Relaxed structures from a DFT study of cyclo[CCH(O)CH2CH2CCHCHCH] adsorbed on Rh(111)

They can include metastable forms and reference structures, such as a clean host or a free molecule. Learned potentials proposed many of the starting structures, and made any amorphous part.

A slab (C8H8ORh64), relaxed in rev-vdW-DF2 with the first 32 atoms held:
81
Lattice="10.7803 0 0 -5.3901 9.336 0 0 0 25" pbc="T T F"
Rh 0 1.556 6
Rh 2.695 1.556 6
Rh 5.39 1.556 6
Rh 8.085 1.556 6
Rh -1.347 3.89 6
Rh 1.347 3.89 6
Rh 4.043 3.89 6
Rh 6.738 3.89 6
Rh -2.695 6.224 6
Rh 0 6.224 6
Rh 2.695 6.224 6
Rh 5.39 6.224 6
Rh -4.043 8.558 6
Rh -1.348 8.558 6
Rh 1.348 8.558 6
Rh 4.043 8.558 6
Rh 1.347 0.778 8.2
Rh 4.043 0.778 8.2
Rh 6.738 0.778 8.2
Rh 9.433 0.778 8.2
Rh 0 3.112 8.2
Rh 2.695 3.112 8.2
Rh 5.39 3.112 8.2
Rh 8.085 3.112 8.2
Rh -1.347 5.446 8.2
Rh 1.347 5.446 8.2
Rh 4.043 5.446 8.2
Rh 6.738 5.446 8.2
Rh -2.695 7.78 8.2
Rh 0 7.78 8.2
Rh 2.695 7.78 8.2
Rh 5.39 7.78 8.2
Rh 2.691 0.006 10.36
Rh 5.399 0.01 10.363
Rh 8.087 0.002 10.369
Rh 1.345 2.339 10.36
Rh 6.737 2.341 10.365
Rh 9.424 2.339 10.363
Rh 4.045 2.368 10.391
Rh -2.706 4.688 10.388
Rh -0.002 4.673 10.364
Rh 2.708 4.68 10.38
Rh 5.389 4.67 10.362
Rh -4.033 6.995 10.386
Rh -1.351 7.004 10.377
Rh 1.363 7.003 10.372
Rh 4.043 7.008 10.36
Rh 5.382 9.323 10.371
Rh -0.016 1.559 12.526
Rh 2.689 1.556 12.525
Rh 5.394 1.55 12.526
Rh 8.084 1.556 12.538
Rh -1.345 3.873 12.532
Rh 1.301 3.863 12.523
Rh -0.006 6.23 12.522
Rh -4.016 8.601 12.524
Rh -1.335 8.583 12.519
Rh 1.335 8.576 12.526
Rh 6.736 3.909 12.617
Rh -2.667 6.239 12.612
Rh 2.633 6.22 12.584
Rh 5.429 6.253 12.636
Rh 3.992 3.864 12.654
Rh 4.051 8.535 12.661
C 5.965 4.983 14.171
C 4.549 7.269 14.197
C 4.737 4.297 14.607
O -2.775 6.256 14.585
C 3.368 6.448 14.552
C 3.497 5.012 14.728
H -4.518 8.419 14.869
H 4.831 3.369 15.187
H 2.664 4.498 15.217
C 6.902 5.615 15.177
H 2.579 6.923 15.156
C 5.47 7.765 15.292
H 7.284 4.803 15.839
H 4.895 8.399 15.994
C 6.134 6.617 16.075
H 5.375 6.06 16.65
H -3.928 7.04 16.795

A slab (C8H8ORh64), relaxed in rev-vdW-DF2 with the first 32 atoms held:
81
Lattice="10.7803 0 0 -5.3901 9.336 0 0 0 25" pbc="T T F"
Rh 0 1.556 6
Rh 2.695 1.556 6
Rh 5.39 1.556 6
Rh 8.085 1.556 6
Rh -1.347 3.89 6
Rh 1.347 3.89 6
Rh 4.043 3.89 6
Rh 6.738 3.89 6
Rh -2.695 6.224 6
Rh 0 6.224 6
Rh 2.695 6.224 6
Rh 5.39 6.224 6
Rh -4.043 8.558 6
Rh -1.348 8.558 6
Rh 1.348 8.558 6
Rh 4.043 8.558 6
Rh 1.347 0.778 8.2
Rh 4.043 0.778 8.2
Rh 6.738 0.778 8.2
Rh 9.433 0.778 8.2
Rh 0 3.112 8.2
Rh 2.695 3.112 8.2
Rh 5.39 3.112 8.2
Rh 8.085 3.112 8.2
Rh -1.347 5.446 8.2
Rh 1.347 5.446 8.2
Rh 4.043 5.446 8.2
Rh 6.738 5.446 8.2
Rh -2.695 7.78 8.2
Rh 0 7.78 8.2
Rh 2.695 7.78 8.2
Rh 5.39 7.78 8.2
Rh 1.35 2.331 10.364
Rh 4.052 2.315 10.392
Rh 6.718 2.321 10.395
Rh 9.421 2.333 10.362
Rh -0.007 4.684 10.375
Rh 2.684 4.673 10.361
Rh 5.387 4.672 10.36
Rh 8.081 4.668 10.36
Rh -4.032 7.007 10.382
Rh -1.352 7.005 10.366
Rh 1.321 7.003 10.381
Rh 4.034 7.005 10.369
Rh -2.703 9.328 10.366
Rh 0.005 9.333 10.368
Rh 2.69 9.332 10.367
Rh 5.388 9.331 10.371
Rh -0.009 1.548 12.527
Rh 8.099 1.547 12.53
Rh 2.657 1.607 12.529
Rh -1.355 3.851 12.511
Rh 1.332 3.895 12.527
Rh 4.024 3.925 12.523
Rh 6.733 3.907 12.517
Rh 2.691 6.227 12.531
Rh 5.356 6.228 12.528
Rh 4.04 8.554 12.538
Rh 5.383 1.615 12.608
Rh -2.729 6.2 12.578
Rh -1.359 8.597 12.644
Rh 1.32 8.572 12.612
Rh -0.022 6.182 12.679
Rh -4.017 8.56 12.681
C -2.653 8.313 14.214
C 0.026 8.454 14.179
O 5.291 1.522 14.578
C -2.503 6.877 14.557
C 0.043 7.056 14.633
C -1.172 6.301 14.736
H 2.548 1.029 14.893
C 5.325 0.25 15.177
H -1.124 5.327 15.232
H -3.292 6.415 15.17
H 0.91 6.697 15.203
C 2.751 0.022 15.312
H 6.226 0.197 15.834
H -3.462 9.15 16.021
C 4.084 0.061 16.084
H -1.174 8.467 16.662
H 4.059 0.897 16.8
